Relaxed structures: Cs2Pb2I2Cl3Br

Shear strain was applied to Cs2Pb2I2Cl3Br between [100] and [001]. The strain is the decrease of the right angle between them, in hundredths of a radian. Indices refer to the conventional cell of the ordered crystal (Amm2). Only the atoms relaxed in the strained cells.

Cs2Pb2I2Cl3Br (Amm2), relaxed in HSE06 (our DFT code):
{"group": "Amm2", "cell": {"a": 6.429, "b": 11.441, "c": 11.132}, "sites": [["Br", "2b", 0.5, 0, 0.2892], ["Cl", "2b", 0.5, 0, 0.657], ["Cl", "4e", 0.5, 0.1835, 0.9758], ["Cs", "2a", 0, 0, 0.478], ["Cs", "2a", 0, 0, 0.9888], ["I", "4d", 0, 0.2436, 0.7313], ["Pb", "4e", 0.5, 0.2424, 0.7256]]}

Cs2Pb2I2Cl3Br (Amm2), relaxed in PBEsol (our DFT code):
{"group": "Amm2", "cell": {"a": 6.322, "b": 11.221, "c": 10.917}, "sites": [["Br", "2b", 0.5, 0, 0.2929], ["Cl", "2b", 0.5, 0, 0.6487], ["Cl", "4e", 0.5, 0.1769, 0.9759], ["Cs", "2a", 0, 0, 0.479], ["Cs", "2a", 0, 0, 0.9907], ["I", "4d", 0, 0.2436, 0.7336], ["Pb", "4e", 0.5, 0.2425, 0.724]]}

Cs2Pb2I2Cl3Br (Amm2), relaxed in SG4 (VASP):
{"group": "Amm2", "cell": {"a": 6.336, "b": 11.309, "c": 11.006}, "sites": [["Br", "2b", 0.5, 0, 0.287], ["Cl", "2b", 0.5, 0, 0.6541], ["Cl", "4e", 0.5, 0.1831, 0.9759], ["Cs", "2a", 0, 0, 0.4788], ["Cs", "2a", 0, 0, 0.9911], ["I", "4d", 0, 0.2439, 0.7336], ["Pb", "4e", 0.5, 0.2424, 0.7242]]}

Cs2Pb2I2Cl3Br (Amm2), relaxed in LDA (VASP):
{"group": "Amm2", "cell": {"a": 6.226, "b": 10.998, "c": 10.679}, "sites": [["Br", "2b", 0.5, 0, 0.2938], ["Cl", "2b", 0.5, 0, 0.6363], ["Cl", "4e", 0.5, 0.1685, 0.9753], ["Cs", "2a", 0, 0, 0.478], ["Cs", "2a", 0, 0, 0.9988], ["I", "4d", 0, 0.2392, 0.7381], ["Pb", "4e", 0.5, 0.241, 0.7225]]}

Cs2Pb2I2Cl3Br (Amm2), relaxed in CAM-B3LYP (our DFT code):
{"group": "Amm2", "cell": {"a": 6.483, "b": 11.501, "c": 11.186}, "sites": [["Br", "2b", 0.5, 0, 0.293], ["Cl", "2b", 0.5, 0, 0.6575], ["Cl", "4e", 0.5, 0.1817, 0.9754], ["Cs", "2a", 0, 0, 0.4778], ["Cs", "2a", 0, 0, 0.9867], ["I", "4d", 0, 0.2438, 0.7299], ["Pb", "4e", 0.5, 0.2424, 0.7265]]}

Cs2Pb2I2Cl3Br (Amm2), +1.8% shear strain between [100] and [001], relaxed in HSE06 (our DFT code):
{"group": "Cm", "cell": {"a": 11.135, "b": 11.443, "c": 6.43, "beta": 91.03}, "sites": [["Br", "2a", 0.2111, 0.5, 0.5041], ["Cl", "2a", 0.3429, 0, 0.5018], ["Cl", "4b", 0.0243, 0.1836, 0.498], ["Cs", "2a", 0.0111, 0, 0.9956], ["Cs", "2a", 0.0221, 0.5, 0.0015], ["I", "4b", 0.2685, 0.2435, 0.0005], ["Pb", "4b", 0.2744, 0.2423, 0.5]]}

Cs2Pb2I2Cl3Br (Amm2), +1.8% shear strain between [100] and [001], relaxed in PBEsol (our DFT code):
{"group": "Cm", "cell": {"a": 10.917, "b": 11.22, "c": 6.323, "beta": 91.03}, "sites": [["Br", "2a", 0.2072, 0.5, 0.5046], ["Cl", "2a", 0.3515, 0, 0.4999], ["Cl", "4b", 0.0242, 0.1769, 0.498], ["Cs", "2a", 0.0091, 0, 0.9979], ["Cs", "2a", 0.0209, 0.5, 0.0013], ["I", "4b", 0.2661, 0.2436, 0.0003], ["Pb", "4b", 0.2761, 0.2425, 0.4999]]}

Cs2Pb2I2Cl3Br (Amm2), +1.8% shear strain between [100] and [001], relaxed in r2SCAN (our DFT code):
{"group": "Cm", "cell": {"a": 11.07, "b": 11.382, "c": 6.403, "beta": 91.03}, "sites": [["Br", "2a", 0.2097, 0.5, 0.5048], ["Cl", "2a", 0.3477, 0, 0.5003], ["Cl", "4b", 0.0241, 0.18, 0.4979], ["Cs", "2a", 0.0089, 0, 0.9968], ["Cs", "2a", 0.022, 0.5, 0.0015], ["I", "4b", 0.2671, 0.2424, 0.0005], ["Pb", "4b", 0.2753, 0.2422, 0.4999]]}

Cs2Pb2I2Cl3Br (Amm2), +1.8% shear strain between [100] and [001], relaxed in SG4 (VASP):
{"group": "Cm", "cell": {"a": 11.007, "b": 11.306, "c": 6.335, "beta": 91.03}, "sites": [["Br", "2a", 0.2134, 0.5, 0.5074], ["Cl", "2a", 0.3463, 0, 0.5018], ["Cl", "4b", 0.0242, 0.1831, 0.4967], ["Cs", "2a", 0.0084, 0, 0.9927], ["Cs", "2a", 0.0213, 0.5, 0.0037], ["I", "4b", 0.2661, 0.2437, 0.0004], ["Pb", "4b", 0.2758, 0.2423, 0.5]]}

Cs2Pb2I2Cl3Br (Amm2), +1.8% shear strain between [100] and [001], relaxed in LDA (VASP):
{"group": "Cm", "cell": {"a": 10.685, "b": 10.998, "c": 6.226, "beta": 91.03}, "sites": [["Br", "2a", 0.2058, 0.5, 0.5104], ["Cl", "2a", 0.3631, 0, 0.5018], ["Cl", "4b", 0.0248, 0.1687, 0.4945], ["Cs", "2a", 0.0022, 0, 0.9924], ["Cs", "2a", 0.0217, 0.5, 0.0057], ["I", "4b", 0.2621, 0.2399, 0.0004], ["Pb", "4b", 0.2774, 0.2412, 0.5]]}

Cs2Pb2I2Cl3Br (Amm2), +1.8% shear strain between [100] and [001], relaxed in CAM-B3LYP (our DFT code):
{"group": "Cm", "cell": {"a": 11.188, "b": 11.502, "c": 6.484, "beta": 91.03}, "sites": [["Br", "2a", 0.2071, 0.5, 0.5032], ["Cl", "2a", 0.3424, 0, 0.5024], ["Cl", "4b", 0.0248, 0.1817, 0.4986], ["Cs", "2a", 0.0132, 0, 0.9948], ["Cs", "2a", 0.0223, 0.5, 0.0006], ["I", "4b", 0.27, 0.2437, 0.0008], ["Pb", "4b", 0.2734, 0.2423, 0.5001]]}

Cs2Pb2I2Cl3Br (Amm2), +3.6% shear strain between [100] and [001], relaxed in HSE06 (our DFT code):
{"group": "Cm", "cell": {"a": 11.136, "b": 11.443, "c": 6.431, "beta": 92.06}, "sites": [["Br", "2a", 0.212, 0.5, 0.5096], ["Cl", "2a", 0.3435, 0, 0.504], ["Cl", "4b", 0.0246, 0.1837, 0.4948], ["Cs", "2a", 0.01, 0, 0.9899], ["Cs", "2a", 0.0222, 0.5, 0.0047], ["I", "4b", 0.268, 0.243, 0.0011], ["Pb", "4b", 0.2743, 0.2421, 0.4999]]}

Cs2Pb2I2Cl3Br (Amm2), +3.6% shear strain between [100] and [001], relaxed in PBEsol (our DFT code):
{"group": "Cm", "cell": {"a": 10.918, "b": 11.22, "c": 6.324, "beta": 92.06}, "sites": [["Br", "2a", 0.2072, 0.5, 0.5085], ["Cl", "2a", 0.3512, 0, 0.4995], ["Cl", "4b", 0.0242, 0.1769, 0.4966], ["Cs", "2a", 0.0092, 0, 0.9962], ["Cs", "2a", 0.021, 0.5, 0.002], ["I", "4b", 0.2662, 0.2436, 0.0005], ["Pb", "4b", 0.2761, 0.2425, 0.4999]]}

Cs2Pb2I2Cl3Br (Amm2), +3.6% shear strain between [100] and [001], relaxed in r2SCAN (our DFT code):
{"group": "Cm", "cell": {"a": 11.071, "b": 11.382, "c": 6.404, "beta": 92.06}, "sites": [["Br", "2a", 0.2104, 0.5, 0.5102], ["Cl", "2a", 0.348, 0, 0.5011], ["Cl", "4b", 0.0243, 0.1801, 0.4951], ["Cs", "2a", 0.0082, 0, 0.9931], ["Cs", "2a", 0.0221, 0.5, 0.0037], ["I", "4b", 0.2668, 0.2421, 0.0009], ["Pb", "4b", 0.2754, 0.242, 0.4998]]}

Cs2Pb2I2Cl3Br (Amm2), +3.6% shear strain between [100] and [001], relaxed in SG4 (VASP):
{"group": "Cm", "cell": {"a": 11.008, "b": 11.306, "c": 6.336, "beta": 92.06}, "sites": [["Br", "2a", 0.2143, 0.5, 0.5152], ["Cl", "2a", 0.3465, 0, 0.5043], ["Cl", "4b", 0.0244, 0.1833, 0.493], ["Cs", "2a", 0.0076, 0, 0.9848], ["Cs", "2a", 0.0213, 0.5, 0.0081], ["I", "4b", 0.2657, 0.2433, 0.0008], ["Pb", "4b", 0.2758, 0.2422, 0.5]]}

Cs2Pb2I2Cl3Br (Amm2), +3.6% shear strain between [100] and [001], relaxed in LDA (VASP):
{"group": "Cm", "cell": {"a": 10.686, "b": 10.998, "c": 6.227, "beta": 92.06}, "sites": [["Br", "2a", 0.2117, 0.5, 0.5339], ["Cl", "2a", 0.3674, 0, 0.515], ["Cl", "4b", 0.0242, 0.1699, 0.4788], ["Cs", "2a", 0.024, 0.5, 0.0254], ["Cs", "2a", 0.4955, 0.5, 0.9689], ["I", "4b", 0.2596, 0.2351, 0.0001], ["Pb", "4b", 0.2777, 0.2397, 0.4995]]}

Cs2Pb2I2Cl3Br (Amm2), +3.6% shear strain between [100] and [001], relaxed in CAM-B3LYP (our DFT code):
{"group": "Cm", "cell": {"a": 11.189, "b": 11.502, "c": 6.485, "beta": 92.06}, "sites": [["Br", "2a", 0.2064, 0.5, 0.5076], ["Cl", "2a", 0.3416, 0, 0.5054], ["Cl", "4b", 0.0261, 0.1812, 0.497], ["Cs", "2a", 0.0139, 0, 0.9866], ["Cs", "2a", 0.0224, 0.5, 0.0015], ["I", "4b", 0.2705, 0.244, 0.0021], ["Pb", "4b", 0.2721, 0.242, 0.5003]]}

Cs2Pb2I2Cl3Br (Amm2), +5.4% shear strain between [100] and [001], relaxed in HSE06 (our DFT code):
{"group": "Cm", "cell": {"a": 11.138, "b": 11.443, "c": 6.432, "beta": 93.09}, "sites": [["Br", "2a", 0.2147, 0.5, 0.5188], ["Cl", "2a", 0.3451, 0, 0.5083], ["Cl", "4b", 0.0255, 0.184, 0.4894], ["Cs", "2a", 0.0073, 0, 0.9764], ["Cs", "2a", 0.0222, 0.5, 0.0138], ["I", "4b", 0.2665, 0.2418, 0.0021], ["Pb", "4b", 0.2741, 0.2414, 0.4999]]}

Cs2Pb2I2Cl3Br (Amm2), +5.4% shear strain between [100] and [001], relaxed in PBEsol (our DFT code):
{"group": "Cm", "cell": {"a": 10.92, "b": 11.22, "c": 6.325, "beta": 93.09}, "sites": [["Br", "2a", 0.2141, 0.5, 0.5304], ["Cl", "2a", 0.3561, 0, 0.5131], ["Cl", "4b", 0.0246, 0.1782, 0.4824], ["Cs", "2a", 0.0017, 0, 0.9665], ["Cs", "2a", 0.022, 0.5, 0.0238], ["I", "4b", 0.2626, 0.2395, 0.001], ["Pb", "4b", 0.2766, 0.2409, 0.4997]]}

Cs2Pb2I2Cl3Br (Amm2), +5.4% shear strain between [100] and [001], relaxed in r2SCAN (our DFT code):
{"group": "Cm", "cell": {"a": 11.073, "b": 11.382, "c": 6.406, "beta": 93.09}, "sites": [["Br", "2a", 0.2145, 0.5, 0.5242], ["Cl", "2a", 0.3511, 0, 0.5092], ["Cl", "4b", 0.0249, 0.1807, 0.4856], ["Cs", "2a", 0.0033, 0, 0.974], ["Cs", "2a", 0.0228, 0.5, 0.0187], ["I", "4b", 0.2645, 0.2394, 0.0017], ["Pb", "4b", 0.2755, 0.2409, 0.4997]]}

Cs2Pb2I2Cl3Br (Amm2), +5.4% shear strain between [100] and [001], relaxed in SG4 (VASP):
{"group": "Cm", "cell": {"a": 11.011, "b": 11.306, "c": 6.338, "beta": 93.09}, "sites": [["Br", "2a", 0.2183, 0.5, 0.529], ["Cl", "2a", 0.3498, 0, 0.5129], ["Cl", "4b", 0.0244, 0.184, 0.4848], ["Cs", "2a", 0.0034, 0, 0.9633], ["Cs", "2a", 0.0216, 0.5, 0.0231], ["I", "4b", 0.2636, 0.2413, 0.001], ["Pb", "4b", 0.2763, 0.2414, 0.5001]]}

Cs2Pb2I2Cl3Br (Amm2), +5.4% shear strain between [100] and [001], relaxed in LDA (VASP):
{"group": "Cm", "cell": {"a": 10.689, "b": 10.998, "c": 6.228, "beta": 93.09}, "sites": [["Br", "2a", 0.2125, 0.5, 0.5389], ["Cl", "2a", 0.3677, 0, 0.5157], ["Cl", "4b", 0.0247, 0.1701, 0.4753], ["Cs", "2a", 0.0235, 0.5, 0.0292], ["Cs", "2a", 0.4949, 0.5, 0.9663], ["I", "4b", 0.2587, 0.235, 0.0003], ["Pb", "4b", 0.278, 0.2397, 0.4994]]}

Cs2Pb2I2Cl3Br (Amm2), +5.4% shear strain between [100] and [001], relaxed in CAM-B3LYP (our DFT code):
{"group": "Cm", "cell": {"a": 11.191, "b": 11.502, "c": 6.486, "beta": 93.09}, "sites": [["Br", "2a", 0.2076, 0.5, 0.513], ["Cl", "2a", 0.3417, 0, 0.5087], ["Cl", "4b", 0.0275, 0.1809, 0.4944], ["Cs", "2a", 0.0127, 0, 0.9771], ["Cs", "2a", 0.0227, 0.5, 0.0037], ["I", "4b", 0.27, 0.2435, 0.0037], ["Pb", "4b", 0.2709, 0.2413, 0.5006]]}
